Relaxed structures: Pb(111) on ZnWO4(010) (wolframite structure)

The metal film is strained to fit the substrate, and the learned potential PET-MAD placed it. DFT then relaxed the substrate's upper half and the film's two nearest planes, with the rest of the film rigid.

The interface (64 O, 36 Pb, 16 W and 16 Zn atoms), relaxed in r2SCAN+rVV10:
132
Lattice="-9.8025 0 0 -4.8252 -9.3138 0 0 0 32.8303" pbc="T T F"
O -11.843 -8.113 5.503
O -6.941 -8.113 5.503
O -10.082 -5.847 5.5
O -5.181 -5.847 5.5
O -6.979 -3.456 5.503
O -2.078 -3.456 5.503
O -10.12 -1.19 5.5
O -5.219 -1.19 5.5
Zn -13.393 -9.308 6.032
Zn -8.492 -9.308 6.032
Zn -8.53 -4.651 6.032
Zn -3.629 -4.651 6.032
W -10.963 -6.977 6.558
W -6.062 -6.977 6.558
W -11.001 -2.32 6.558
W -6.1 -2.32 6.558
O -9.455 -8.014 7.081
O -4.554 -8.014 7.081
O -12.474 -5.949 7.081
O -7.573 -5.949 7.081
O -9.493 -3.357 7.081
O -4.592 -3.357 7.081
O -7.611 -1.292 7.081
O -2.709 -1.292 7.081
O -11.886 -7.998 8.256
O -6.985 -7.998 8.256
O -10.05 -5.97 8.253
O -5.149 -5.97 8.253
O -7.023 -3.341 8.256
O -2.121 -3.341 8.256
O -10.088 -1.313 8.253
O -5.187 -1.313 8.253
W -13.419 -6.988 8.725
W -8.517 -6.988 8.725
W -8.555 -2.331 8.725
W -3.654 -2.331 8.725
Zn -10.989 -4.659 9.477
Zn -6.088 -4.659 9.477
Zn -6.126 -0.002 9.477
Zn -1.224 -0.002 9.477
O -9.261 -8.18 9.826
O -4.36 -8.18 9.826
O -12.68 -5.79 9.826
O -7.779 -5.79 9.826
O -9.299 -3.523 9.826
O -4.398 -3.523 9.826
O -7.817 -1.134 9.826
O -2.916 -1.134 9.826
O -11.717 -8.18 11.217
O -6.811 -8.175 11.211
O -10.231 -5.797 11.215
O -5.325 -5.791 11.214
O -6.846 -3.52 11.213
O -1.949 -3.524 11.211
O -10.265 -1.137 11.208
O -5.361 -1.135 11.214
Zn -8.538 -4.66 11.558
Zn -3.636 -4.659 11.565
Zn -8.579 -0.001 11.565
Zn -3.673 0.001 11.564
W -10.973 -6.988 12.323
W -6.071 -6.983 12.32
W -11.004 -2.332 12.316
W -6.102 -2.329 12.32
O -9.435 -7.997 12.781
O -4.535 -7.996 12.783
O -12.512 -5.976 12.786
O -7.609 -5.971 12.777
O -9.466 -3.342 12.772
O -4.563 -3.336 12.783
O -7.641 -1.317 12.779
O -2.738 -1.316 12.778
O -11.899 -8.021 13.981
O -7.001 -8.017 13.963
O -10.046 -5.947 13.972
O -5.143 -5.945 13.975
O -7.025 -3.363 13.972
O -2.129 -3.364 13.969
O -10.073 -1.295 13.96
O -5.175 -1.289 13.977
W -8.522 -6.98 14.458
W -3.62 -6.983 14.462
W -8.55 -2.33 14.453
W -3.65 -2.322 14.457
Zn -10.947 -9.313 15.113
Zn -6.041 -9.309 15.061
Zn -10.995 -4.658 15.1
Zn -6.085 -4.652 15.108
O -9.369 -8.112 15.549
O -4.482 -8.117 15.544
O -7.665 -5.855 15.54
O -9.404 -3.466 15.527
O -4.494 -3.459 15.545
O -7.71 -1.194 15.545
O -2.788 -1.185 15.533
O -12.576 -5.851 15.551
Pb -11.857 -7.435 18.425
Pb -5.325 -7.402 18.434
Pb -10.248 -4.325 18.439
Pb -6.979 -4.293 18.442
Pb -3.709 -4.315 18.404
Pb -5.372 -1.204 18.438
Pb -2.116 -1.203 18.449
Pb -8.584 -7.438 18.488
Pb -8.658 -1.187 18.452
Pb -10.236 -8.527 21.22
Pb -11.888 -5.405 21.215
Pb -5.345 -5.376 21.235
Pb -10.274 -2.287 21.24
Pb -7.011 -2.293 21.225
Pb -13.503 -8.48 21.257
Pb -6.963 -8.485 21.295
Pb -8.621 -5.391 21.267
Pb -3.734 -2.276 21.286
Pb -10.257 -6.553 24.266
Pb -6.99 -6.553 24.266
Pb -3.722 -6.553 24.266
Pb -8.649 -3.448 24.266
Pb -5.381 -3.448 24.266
Pb -2.114 -3.448 24.266
Pb -7.04 -0.343 24.266
Pb -3.773 -0.343 24.266
Pb -0.505 -0.343 24.266
Pb -11.883 -7.587 27.126
Pb -8.615 -7.587 27.126
Pb -5.348 -7.587 27.126
Pb -10.274 -4.483 27.126
Pb -7.007 -4.483 27.126
Pb -3.739 -4.483 27.126
Pb -8.666 -1.378 27.126
Pb -5.398 -1.378 27.126
Pb -2.131 -1.378 27.126

The strained film alone (36 Pb atoms), relaxed in r2SCAN+rVV10:
36
Lattice="-9.8025 0 0 -4.8252 -9.3138 0 0 0 32.8303" pbc="T T F"
Pb -11.872 -7.435 18.468
Pb -8.604 -7.432 18.453
Pb -5.336 -7.442 18.474
Pb -10.261 -4.333 18.461
Pb -6.994 -4.335 18.462
Pb -3.729 -4.322 18.479
Pb -8.633 -1.237 18.457
Pb -5.372 -1.216 18.466
Pb -2.102 -1.221 18.467
Pb -13.497 -8.49 21.237
Pb -10.229 -8.492 21.233
Pb -6.961 -8.482 21.236
Pb -11.894 -5.384 21.238
Pb -8.628 -5.382 21.235
Pb -5.359 -5.383 21.238
Pb -10.282 -2.275 21.234
Pb -7.013 -2.282 21.234
Pb -3.745 -2.273 21.238
Pb -10.257 -6.553 24.266
Pb -6.99 -6.553 24.266
Pb -3.722 -6.553 24.266
Pb -8.649 -3.448 24.266
Pb -5.381 -3.448 24.266
Pb -2.114 -3.448 24.266
Pb -7.04 -0.343 24.266
Pb -3.773 -0.343 24.266
Pb -0.505 -0.343 24.266
Pb -11.883 -7.587 27.126
Pb -8.615 -7.587 27.126
Pb -5.348 -7.587 27.126
Pb -10.274 -4.483 27.126
Pb -7.007 -4.483 27.126
Pb -3.739 -4.483 27.126
Pb -8.666 -1.378 27.126
Pb -5.398 -1.378 27.126
Pb -2.131 -1.378 27.126

The substrate's slab alone (64 O, 16 W and 16 Zn atoms), relaxed in r2SCAN+rVV10:
96
Lattice="-9.8025 0 0 -4.8252 -9.3138 0 0 0 32.8303" pbc="T T F"
O -11.843 -8.113 5.503
O -6.941 -8.113 5.503
O -10.082 -5.847 5.5
O -5.181 -5.847 5.5
O -6.979 -3.456 5.503
O -2.078 -3.456 5.503
O -10.12 -1.19 5.5
O -5.219 -1.19 5.5
Zn -13.393 -9.308 6.032
Zn -8.492 -9.308 6.032
Zn -8.53 -4.651 6.032
Zn -3.629 -4.651 6.032
W -10.963 -6.977 6.558
W -6.062 -6.977 6.558
W -11.001 -2.32 6.558
W -6.1 -2.32 6.558
O -9.455 -8.014 7.081
O -4.554 -8.014 7.081
O -12.474 -5.949 7.081
O -7.573 -5.949 7.081
O -9.493 -3.357 7.081
O -4.592 -3.357 7.081
O -7.611 -1.292 7.081
O -2.709 -1.292 7.081
O -11.886 -7.998 8.256
O -6.985 -7.998 8.256
O -10.05 -5.97 8.253
O -5.149 -5.97 8.253
O -7.023 -3.341 8.256
O -2.121 -3.341 8.256
O -10.088 -1.313 8.253
O -5.187 -1.313 8.253
W -13.419 -6.988 8.725
W -8.517 -6.988 8.725
W -8.555 -2.331 8.725
W -3.654 -2.331 8.725
Zn -10.989 -4.659 9.477
Zn -6.088 -4.659 9.477
Zn -6.126 -0.002 9.477
Zn -1.224 -0.002 9.477
O -9.261 -8.18 9.826
O -4.36 -8.18 9.826
O -12.68 -5.79 9.826
O -7.779 -5.79 9.826
O -9.299 -3.523 9.826
O -4.398 -3.523 9.826
O -7.817 -1.134 9.826
O -2.916 -1.134 9.826
O -11.712 -8.18 11.219
O -6.811 -8.18 11.219
O -10.23 -5.79 11.219
O -5.328 -5.79 11.219
O -6.849 -3.523 11.219
O -1.948 -3.523 11.219
O -10.268 -1.134 11.219
O -5.366 -1.134 11.219
Zn -8.539 -4.657 11.568
Zn -3.637 -4.657 11.568
Zn -8.577 -0.001 11.568
Zn -3.675 -0.001 11.568
W -10.971 -6.985 12.32
W -6.07 -6.985 12.32
W -6.108 -2.328 12.32
W -1.206 -2.328 12.32
O -9.437 -8.001 12.79
O -4.536 -8.001 12.79
O -12.504 -5.973 12.789
O -7.603 -5.973 12.789
O -9.475 -3.344 12.79
O -4.574 -3.344 12.79
O -7.64 -1.316 12.789
O -2.739 -1.316 12.789
O -11.914 -8.02 13.964
O -7.013 -8.02 13.964
O -10.03 -5.957 13.963
O -5.129 -5.957 13.963
O -7.051 -3.364 13.964
O -2.149 -3.364 13.964
O -10.069 -1.3 13.963
O -5.167 -1.3 13.963
W -8.522 -6.99 14.486
W -3.621 -6.99 14.486
W -8.56 -2.333 14.486
W -3.659 -2.333 14.486
Zn -10.992 -4.661 15.011
Zn -6.091 -4.661 15.011
Zn -6.129 -0.004 15.011
Zn -1.228 -0.004 15.011
O -9.402 -8.122 15.541
O -4.501 -8.122 15.541
O -12.543 -5.856 15.54
O -7.642 -5.856 15.54
O -9.44 -3.465 15.541
O -4.539 -3.465 15.541
O -7.68 -1.2 15.54
O -2.779 -1.2 15.54

The strained film alone (36 Pb atoms), relaxed in r2SCAN+rVV10:
36
Lattice="-9.8025 0 0 -4.8252 -9.3138 0 0 0 32.8303" pbc="T T F"
Pb -11.833 -7.058 17.668
Pb -8.566 -7.058 17.668
Pb -5.298 -7.058 17.668
Pb -10.225 -3.953 17.668
Pb -6.957 -3.953 17.668
Pb -3.69 -3.953 17.668
Pb -8.616 -0.849 17.668
Pb -5.349 -0.849 17.668
Pb -2.081 -0.849 17.668
Pb -13.47 -8.165 20.433
Pb -10.203 -8.165 20.433
Pb -6.935 -8.165 20.433
Pb -11.862 -5.061 20.433
Pb -8.594 -5.061 20.433
Pb -5.327 -5.061 20.433
Pb -10.253 -1.956 20.433
Pb -6.986 -1.956 20.433
Pb -3.718 -1.956 20.433
Pb -10.233 -6.363 23.46
Pb -6.966 -6.363 23.46
Pb -3.698 -6.363 23.46
Pb -8.625 -3.259 23.46
Pb -5.357 -3.259 23.46
Pb -2.09 -3.259 23.46
Pb -7.016 -0.154 23.46
Pb -3.749 -0.154 23.46
Pb -0.481 -0.154 23.46
Pb -11.858 -7.398 26.32
Pb -8.591 -7.398 26.32
Pb -5.323 -7.398 26.32
Pb -10.25 -4.293 26.32
Pb -6.983 -4.293 26.32
Pb -3.715 -4.293 26.32
Pb -8.642 -1.189 26.32
Pb -5.374 -1.189 26.32
Pb -2.107 -1.189 26.32
